Relaxed structures from a DFT study of an O vacancy holding one H in amorphous In-Ga-Sn oxide (In:Ga:Sn = 4:1:1)

They can include metastable forms and reference structures, such as a clean host or a free molecule. Learned potentials proposed many of the starting structures, and made any amorphous part.

A periodic cell (Ga10HIn40O94Sn10, charge +1), relaxed in r2SCAN:
155
Lattice="12.5734 0 0 0 12.5734 0 0 0 12.5734" pbc="T T T"
Sn 8.57 9.19 0.175
Sn 12.264 9.941 0.174
In 11.255 0.459 0.389
O 0.705 1.262 0.362
Ga 5.172 1.525 0.406
O 6.749 2.418 0.409
O 3.819 4.455 0.42
In 4.473 6.483 0.45
O 2.568 7.509 0.444
O 1.631 10.45 0.418
In 0.107 3.384 0.5
O 4.972 9.216 0.493
O 9.282 7.208 0.711
Ga 5.668 10.958 0.929
O 8.782 4.434 0.958
O 11.536 5.431 0.983
O 12.169 8.107 1.009
O 10.742 2.424 1.073
O 6.409 6.138 1.125
In 0.989 6.351 1.096
In 2.175 12.408 1.085
O 3.703 1.664 1.487
O 11.596 11.335 1.497
In 3.018 9.334 1.592
O 3.867 11.35 1.755
O 1.344 4.274 1.865
O 8.797 9.845 1.96
In 7.252 3.379 2.13
Sn 9.852 5.743 2.186
In 3.546 3.806 2.495
O 4.164 6.369 2.482
O 6.264 11.387 2.651
O 1.273 9.53 3.058
O 9.315 0.247 3.181
In 4.31 0.414 3.226
In 10.439 2.246 3.212
O 5.661 4.224 3.203
Sn 6.173 6.29 3.208
O 1.077 6.804 3.22
O 11.944 0.894 3.322
O 10.272 7.282 3.347
O 6.831 8.208 3.311
O 8.125 5.593 3.39
O 2.174 12.397 3.435
O 6.232 1.461 3.458
O 10.904 4.456 3.46
In 12.147 8.358 3.484
In 10.97 11.578 3.501
O 8.542 2.847 3.571
Sn 8.797 8.799 3.606
O 3.764 8.913 3.617
In 0.443 4.815 3.833
Sn 7.51 12.516 3.947
O 10.605 9.679 4.035
O 3.71 2.387 4.144
Sn 3.119 6.942 4.094
O 2.65 4.913 4.156
In 5.646 9.825 4.222
Ga 1.878 10.694 4.319
O 7.775 10.55 4.589
In 0.825 0.861 4.797
O 0.643 2.962 4.933
O 5.03 6.582 4.918
O 0.165 11.288 4.907
O 4.949 11.846 4.892
In 8.999 4.321 4.956
In 5.619 2.893 5.091
O 8.67 8.167 5.528
O 10.448 2.745 5.588
O 12.026 7.827 5.585
O 7.957 0.764 5.782
In 2.502 3.481 5.752
O 7.2 4.021 5.941
O 0.552 5.316 5.964
O 2.621 7.369 6.013
O 2.629 10.847 6.019
O 10.147 11.455 6.124
Ga 4.006 0.041 6.259
O 2.468 1.112 6.251
O 5.848 9.159 6.262
In 9.993 0.926 6.42
O 10.051 5.374 6.387
Sn 10.253 7.355 6.406
O 4.302 3.957 6.547
In 8.522 10.2 6.528
In 11.896 3.797 6.675
O 12.262 0.684 6.782
O 5.303 1.403 6.769
In 4.686 7.434 6.802
In 12.051 11.065 6.832
Sn 0.855 7.016 6.966
O 0.74 9.002 7.6
Ga 2.319 9.976 7.645
O 7.12 11.304 7.637
In 7.178 0.919 7.798
O 1.287 3.376 7.795
In 7.104 4.87 7.766
O 9.701 8.854 7.789
In 1.316 1.272 8.041
O 11.57 6.849 8.004
O 3.829 8.995 8.026
Sn 5.566 10.117 8.041
O 4.311 11.817 7.959
O 5.431 6.034 8.137
O 9.299 1.268 8.331
In 4.4 2.857 8.262
H 3.424 11.637 8.357
O 8.387 6.276 8.541
O 6.51 3.034 8.682
O 11.381 3.957 8.759
O 1.57 6.397 8.835
O 11.644 10.77 8.818
O 3.178 1.404 9.119
O 6.288 8.571 9.102
In 11.685 8.705 9.097
In 10.192 5.607 9.237
In 8.328 8.331 9.443
In 0.862 4.509 9.644
O 0.081 1.228 9.721
In 10.583 2.042 9.826
O 3.771 4.358 9.776
Ga 5.089 5.665 9.882
O 8.536 10.509 9.928
O 6.701 0.63 9.969
O 5.447 10.868 10.076
O 10.273 7.639 10.207
In 4.447 0.21 10.379
In 1.576 10.776 10.392
In 10.415 11.295 10.392
In 2.024 7.51 10.734
O 3.054 9.301 10.653
Ga 7.164 11.509 10.668
In 6.899 2.748 10.79
O 8.918 2.955 10.805
O 6.508 4.938 10.841
O 0.312 8.881 10.855
O 4.321 6.923 10.96
In 5.122 8.94 10.962
Ga 1.255 1.327 11.106
O 1.701 3.175 11.223
O 10.053 0.519 11.283
O 4.737 2.223 11.261
O 11.575 3.33 11.341
O 9.749 5.393 11.287
O 2.53 0.001 11.373
Ga 3.5 3.587 11.433
O 0.634 5.985 11.43
O 12.347 11.519 11.423
O 7.481 8.04 11.456
In 11.097 6.95 12.027
O 10.335 9.739 11.962
In 7.815 6.004 12.137
Ga 9.906 3.669 12.188
O 5.35 12.41 12.332
O 7.28 10.735 12.37

A periodic cell (Ga10HIn40O94Sn10, charge +1), relaxed in HSE06:
155
Lattice="12.5734 0 0 0 12.5734 0 0 0 12.5734" pbc="T T T"
Sn 8.582 9.201 0.163
Sn 12.282 9.948 0.153
O 0.724 1.272 0.347
In 11.286 0.474 0.351
Ga 5.18 1.533 0.414
O 6.749 2.432 0.417
O 3.826 4.438 0.413
In 0.116 3.392 0.499
In 4.458 6.463 0.457
O 2.577 7.506 0.474
O 4.95 9.254 0.471
O 1.621 10.459 0.488
O 9.295 7.209 0.721
Ga 5.674 10.964 0.935
O 8.799 4.444 0.962
O 11.532 5.442 0.985
O 12.176 8.121 0.983
O 10.762 2.422 1.059
O 6.4 6.172 1.129
In 0.977 6.37 1.105
In 2.202 12.413 1.06
O 3.717 1.662 1.496
O 11.582 11.354 1.455
In 3.02 9.343 1.611
O 3.864 11.367 1.778
O 1.336 4.29 1.857
O 8.756 9.824 1.955
In 7.277 3.395 2.118
Sn 9.863 5.756 2.188
In 3.568 3.838 2.5
O 4.152 6.269 2.488
O 6.269 11.353 2.665
O 1.292 9.509 3.127
O 9.3 0.245 3.193
In 4.289 0.419 3.238
In 10.427 2.256 3.183
O 5.697 4.212 3.199
Sn 6.177 6.282 3.206
O 1.07 6.797 3.225
O 11.917 0.913 3.334
O 10.28 7.293 3.344
O 6.846 8.185 3.348
O 10.907 4.455 3.448
O 8.134 5.593 3.38
O 2.146 12.421 3.445
O 6.226 1.422 3.492
In 12.153 8.362 3.521
In 10.965 11.594 3.452
O 8.547 2.854 3.565
O 3.818 8.828 3.56
Sn 8.806 8.8 3.602
In 0.442 4.811 3.835
O 10.607 9.702 3.985
Sn 7.506 12.495 3.952
O 3.736 2.406 4.134
Sn 3.121 6.917 4.085
O 2.629 4.902 4.167
In 5.65 9.807 4.219
Ga 1.82 10.741 4.338
O 7.768 10.549 4.603
In 0.8 0.881 4.798
O 0.659 2.97 4.94
In 9 4.326 4.949
O 5.025 6.56 4.907
O 0.114 11.329 4.912
O 4.885 11.82 4.882
In 5.645 2.878 5.089
O 8.706 8.206 5.52
O 10.451 2.764 5.603
O 12.013 7.854 5.609
In 2.53 3.444 5.728
O 7.946 0.747 5.788
O 7.207 4.016 5.939
O 0.478 5.334 5.95
O 2.614 7.322 6.006
O 2.555 10.83 6.032
O 2.472 1.112 6.245
O 10.132 11.48 6.17
Ga 4.021 0.061 6.264
O 5.818 9.14 6.259
In 9.967 0.95 6.407
O 9.994 5.404 6.384
Sn 10.251 7.361 6.411
O 4.309 3.921 6.544
In 8.536 10.204 6.532
In 11.905 3.786 6.686
O 12.271 0.716 6.791
O 5.327 1.395 6.776
In 4.67 7.414 6.787
In 12.038 11.131 6.845
Sn 0.846 6.995 6.972
O 0.762 8.942 7.642
Ga 2.315 9.94 7.636
O 7.115 11.273 7.64
In 7.185 0.891 7.808
O 1.269 3.385 7.79
In 7.107 4.874 7.751
O 9.669 8.83 7.8
O 4.309 11.777 7.92
In 1.337 1.295 8.038
O 11.551 6.843 7.999
O 3.832 8.977 8.019
Sn 5.561 10.094 8.035
O 5.448 6.048 8.136
O 9.298 1.293 8.319
In 4.435 2.859 8.268
H 3.439 11.646 8.347
O 8.365 6.257 8.582
O 6.527 3.049 8.692
O 11.364 3.973 8.761
O 1.534 6.363 8.847
O 11.623 10.741 8.799
O 3.217 1.391 9.091
O 6.283 8.597 9.148
In 11.687 8.688 9.089
In 10.182 5.623 9.241
In 8.324 8.328 9.456
O 0.098 1.253 9.708
In 0.826 4.497 9.65
In 10.582 2.051 9.819
O 3.83 4.353 9.772
Ga 5.121 5.681 9.889
O 8.543 10.51 9.937
O 6.704 0.624 9.967
O 5.423 10.881 10.07
O 10.287 7.638 10.214
In 1.56 10.786 10.301
In 4.453 0.217 10.397
In 10.425 11.275 10.391
In 1.992 7.505 10.74
O 3.006 9.287 10.65
Ga 7.153 11.492 10.659
In 6.911 2.761 10.793
O 8.928 2.931 10.833
O 0.305 8.89 10.844
O 6.521 4.946 10.87
O 4.331 6.923 10.974
In 5.054 8.963 10.956
Ga 1.267 1.333 11.094
O 10.108 0.512 11.248
O 1.721 3.179 11.188
O 4.75 2.219 11.266
O 11.593 3.342 11.342
O 9.75 5.397 11.286
Ga 3.517 3.59 11.416
O 0.633 5.995 11.448
O 12.376 11.505 11.396
O 2.53 12.57 11.357
O 7.535 8.036 11.462
In 11.091 6.953 12.035
O 10.342 9.756 11.968
Ga 9.92 3.686 12.185
In 7.822 6.019 12.154
O 5.351 12.418 12.348
O 7.281 10.734 12.363

A periodic cell (Ga10HIn40O94Sn10, charge +1), relaxed in r2SCAN:
155
Lattice="12.5734 0 0 0 12.5734 0 0 0 12.5734" pbc="T T T"
O 0.781 1.303 0.145
In 11.349 0.554 0.2
Sn 8.554 9.21 0.185
Sn 12.12 9.96 0.219
Ga 5.176 1.535 0.398
O 6.762 2.421 0.412
In 0.253 3.415 0.382
O 3.867 4.478 0.407
O 2.594 7.579 0.445
O 4.938 9.232 0.445
In 4.454 6.522 0.453
O 1.533 10.486 0.471
O 9.293 7.274 0.739
O 10.809 2.535 0.874
O 8.851 4.519 0.921
Ga 5.612 10.967 0.938
O 11.555 5.513 0.982
O 6.403 6.083 1.12
In 0.996 6.436 1.081
O 12.136 8.179 1.119
In 2.152 12.52 1.07
O 11.527 11.46 1.384
O 3.72 1.692 1.485
In 2.987 9.356 1.63
O 3.797 11.361 1.728
O 1.371 4.339 1.843
In 7.258 3.599 2
O 8.727 9.884 1.975
Sn 9.902 5.838 2.191
In 3.563 3.874 2.508
O 4.126 6.218 2.488
O 6.14 11.355 2.731
In 10.334 2.345 3.012
O 9.252 0.297 3.073
O 11.878 1.079 3.06
O 1.405 9.606 3.144
O 5.687 4.19 3.23
Sn 6.166 6.275 3.207
O 1.089 6.868 3.225
O 2.04 0.041 3.253
In 4.194 0.42 3.267
O 8.137 5.611 3.346
O 6.866 8.173 3.316
In 10.922 11.688 3.346
O 10.874 4.471 3.414
O 8.431 2.847 3.473
O 10.35 7.298 3.47
O 3.88 8.736 3.506
In 12.241 8.472 3.577
Sn 8.834 8.823 3.608
O 6.091 1.289 3.657
In 0.427 4.859 3.784
O 10.634 9.761 3.906
Sn 7.537 12.511 3.954
O 3.668 2.437 4.135
Sn 3.109 6.915 4.107
O 2.6 4.926 4.242
In 5.626 9.762 4.17
Ga 1.925 10.929 4.303
In 0.673 1.008 4.628
O 7.737 10.565 4.6
O 0.071 11.519 4.574
O 3.936 11.479 4.81
O 0.6 3.065 4.924
In 8.95 4.306 4.91
O 5.038 6.492 4.908
In 5.603 2.823 5.125
O 10.38 2.781 5.542
O 8.718 8.245 5.531
O 7.975 0.74 5.79
In 2.502 3.414 5.764
O 0.299 5.562 5.838
O 12.105 8.281 5.822
O 7.182 3.982 5.94
O 2.652 7.394 6.037
O 10.151 11.42 6.085
O 2.348 1.055 6.213
O 5.786 9.185 6.206
O 1.658 10.506 6.163
O 9.993 5.466 6.305
In 10.014 0.916 6.373
Sn 10.328 7.428 6.38
Ga 3.863 12.537 6.374
In 8.525 10.227 6.549
In 12.128 10.938 6.531
O 12.174 0.661 6.614
O 5.271 1.151 6.629
In 11.786 3.939 6.582
O 4.291 3.748 6.659
In 4.841 7.331 6.773
Sn 0.928 6.999 7.072
Ga 2.586 9.692 7.473
O 7.059 11.299 7.609
O 1.11 3.459 7.67
In 7.193 0.875 7.849
In 7.18 4.761 7.808
O 9.72 8.866 7.795
O 3.782 11.272 7.76
In 1.074 1.357 7.895
O 11.599 6.868 8.002
Sn 5.505 10.116 8.028
O 5.529 5.956 8.125
O 3.963 8.689 8.082
O 1.161 8.713 8.205
O 9.325 1.206 8.29
In 4.372 2.66 8.393
O 8.372 6.26 8.571
O 11.809 10.778 8.632
O 6.554 2.918 8.661
O 11.226 3.958 8.657
H 5.013 0.833 8.815
O 1.581 6.138 8.862
O 6.354 8.599 9.069
In 11.751 8.754 9.093
O 2.711 1.496 9.233
In 10.195 5.665 9.231
In 8.371 8.347 9.43
O -0.001 1.287 9.694
In 0.67 4.401 9.682
In 10.543 2.087 9.754
O 3.899 4.303 9.75
Ga 5.158 5.644 9.871
O 8.606 10.508 9.884
O 5.507 10.877 10.038
O 7.035 0.632 10.092
O 10.32 7.697 10.187
In 10.493 11.345 10.188
In 4.455 0.158 10.358
O 3.074 9.297 10.492
In 2.018 7.468 10.552
Ga 7.259 11.502 10.684
Ga 1.475 1.395 10.815
In 6.981 2.686 10.8
O 8.991 3.057 10.794
O 6.572 4.905 10.834
O 4.348 6.922 10.926
In 5.191 8.927 10.925
In 1.631 10.64 10.888
O 0.287 8.844 10.972
O 10.078 0.522 11.166
O 4.73 2.19 11.248
O 1.761 3.254 11.224
O 11.71 3.542 11.198
O 9.789 5.497 11.285
O 2.571 12.49 11.33
Ga 3.568 3.629 11.421
O 12.316 11.474 11.357
O 0.639 6.074 11.474
O 7.477 8.05 11.455
O 10.283 9.767 11.93
In 11.15 7.027 12.014
Ga 10.02 3.792 12.136
In 7.839 6.029 12.119
O 5.333 12.41 12.342
O 7.249 10.719 12.376

A periodic cell (Ga10HIn40O94Sn10, charge +1), relaxed in HSE06:
155
Lattice="12.5734 0 0 0 12.5734 0 0 0 12.5734" pbc="T T T"
O 0.805 1.312 0.131
In 11.379 0.563 0.16
Sn 8.557 9.208 0.174
Sn 12.12 9.974 0.224
Ga 5.183 1.545 0.405
O 6.761 2.439 0.41
In 0.273 3.425 0.365
O 3.866 4.47 0.412
O 4.926 9.27 0.428
In 4.441 6.508 0.466
O 2.613 7.589 0.51
O 1.531 10.5 0.494
O 9.296 7.271 0.733
O 10.836 2.532 0.852
O 8.865 4.521 0.918
Ga 5.62 10.97 0.946
O 11.548 5.532 0.977
O 6.398 6.101 1.119
In 0.989 6.461 1.084
O 12.141 8.196 1.097
In 2.161 12.535 1.075
O 11.516 11.486 1.362
O 3.736 1.696 1.498
In 2.99 9.374 1.658
O 3.793 11.381 1.738
O 1.36 4.354 1.83
In 7.277 3.605 1.993
O 8.691 9.853 1.967
Sn 9.909 5.837 2.185
In 3.578 3.88 2.514
O 4.144 6.192 2.501
O 6.142 11.307 2.749
In 10.332 2.353 2.974
O 9.242 0.28 3.107
O 11.853 1.089 3.083
O 2.016 0.07 3.239
O 5.709 4.178 3.219
Sn 6.173 6.255 3.206
O 1.091 6.868 3.229
O 1.417 9.616 3.185
In 4.169 0.425 3.281
O 8.144 5.591 3.335
O 6.897 8.133 3.341
In 10.935 11.7 3.332
O 10.884 4.468 3.393
O 10.351 7.308 3.436
O 8.446 2.845 3.454
O 3.899 8.712 3.499
In 12.256 8.472 3.604
Sn 8.863 8.816 3.596
O 6.076 1.239 3.695
In 0.43 4.859 3.776
O 10.654 9.77 3.859
Sn 7.531 12.479 3.967
O 3.684 2.45 4.136
Sn 3.117 6.904 4.101
O 2.599 4.924 4.229
In 5.663 9.703 4.158
Ga 1.915 10.96 4.328
In 0.662 1.03 4.622
O 7.743 10.55 4.609
O 0.066 11.554 4.594
O 3.864 11.507 4.816
O 0.612 3.071 4.916
In 8.944 4.294 4.902
O 5.042 6.491 4.904
In 5.603 2.796 5.136
O 8.758 8.268 5.513
O 10.373 2.795 5.555
O 7.959 0.714 5.798
In 2.504 3.418 5.75
O 0.31 5.538 5.838
O 12.095 8.213 5.802
O 7.182 3.964 5.938
O 2.644 7.363 6.028
O 10.154 11.437 6.108
O 2.331 1.067 6.218
O 5.762 9.174 6.2
O 1.622 10.52 6.196
O 9.991 5.475 6.268
In 9.986 0.935 6.363
Sn 10.321 7.421 6.387
Ga 3.841 12.541 6.39
In 8.545 10.23 6.547
O 12.158 0.695 6.632
In 11.769 3.952 6.582
In 12.132 11.036 6.568
O 5.261 1.139 6.652
O 4.28 3.718 6.661
In 4.828 7.319 6.768
Sn 0.913 6.984 7.057
Ga 2.575 9.681 7.469
O 7.064 11.27 7.614
O 1.086 3.479 7.663
O 3.787 11.249 7.746
In 7.163 4.751 7.797
O 9.693 8.843 7.795
In 7.183 0.855 7.854
In 1.069 1.398 7.889
O 11.585 6.863 7.997
Sn 5.502 10.101 8.02
O 5.535 5.964 8.128
O 3.96 8.683 8.063
O 1.155 8.683 8.189
O 9.301 1.249 8.267
In 4.376 2.664 8.405
O 8.37 6.235 8.559
O 11.772 10.755 8.637
O 6.55 2.917 8.669
O 11.206 3.969 8.656
H 4.991 0.82 8.827
O 1.538 6.128 8.866
O 6.346 8.609 9.088
In 11.755 8.741 9.083
O 2.702 1.528 9.216
In 10.187 5.673 9.238
In 8.363 8.338 9.43
O 0.005 1.326 9.688
In 10.532 2.084 9.735
In 0.653 4.382 9.664
O 3.931 4.306 9.759
Ga 5.18 5.652 9.883
O 8.612 10.495 9.896
O 5.498 10.872 10.038
O 7.035 0.621 10.092
O 10.33 7.698 10.187
In 10.495 11.311 10.214
In 4.481 0.158 10.382
In 1.983 7.468 10.525
O 3.054 9.27 10.481
Ga 7.255 11.483 10.675
Ga 1.494 1.404 10.795
In 6.996 2.683 10.798
O 9.006 3.034 10.812
O 6.592 4.905 10.84
O 4.364 6.917 10.948
In 5.159 8.93 10.925
In 1.65 10.63 10.927
O 0.292 8.869 10.953
O 10.116 0.514 11.134
O 1.769 3.267 11.208
O 11.728 3.575 11.195
O 4.729 2.19 11.258
O 9.782 5.5 11.279
O 2.58 12.487 11.303
Ga 3.575 3.633 11.419
O 12.33 11.468 11.358
O 0.644 6.117 11.499
O 7.506 8.044 11.451
O 10.287 9.772 11.943
In 11.142 7.028 12.018
Ga 10.037 3.803 12.129
In 7.841 6.034 12.13
O 7.258 10.717 12.372
O 5.344 12.42 12.361
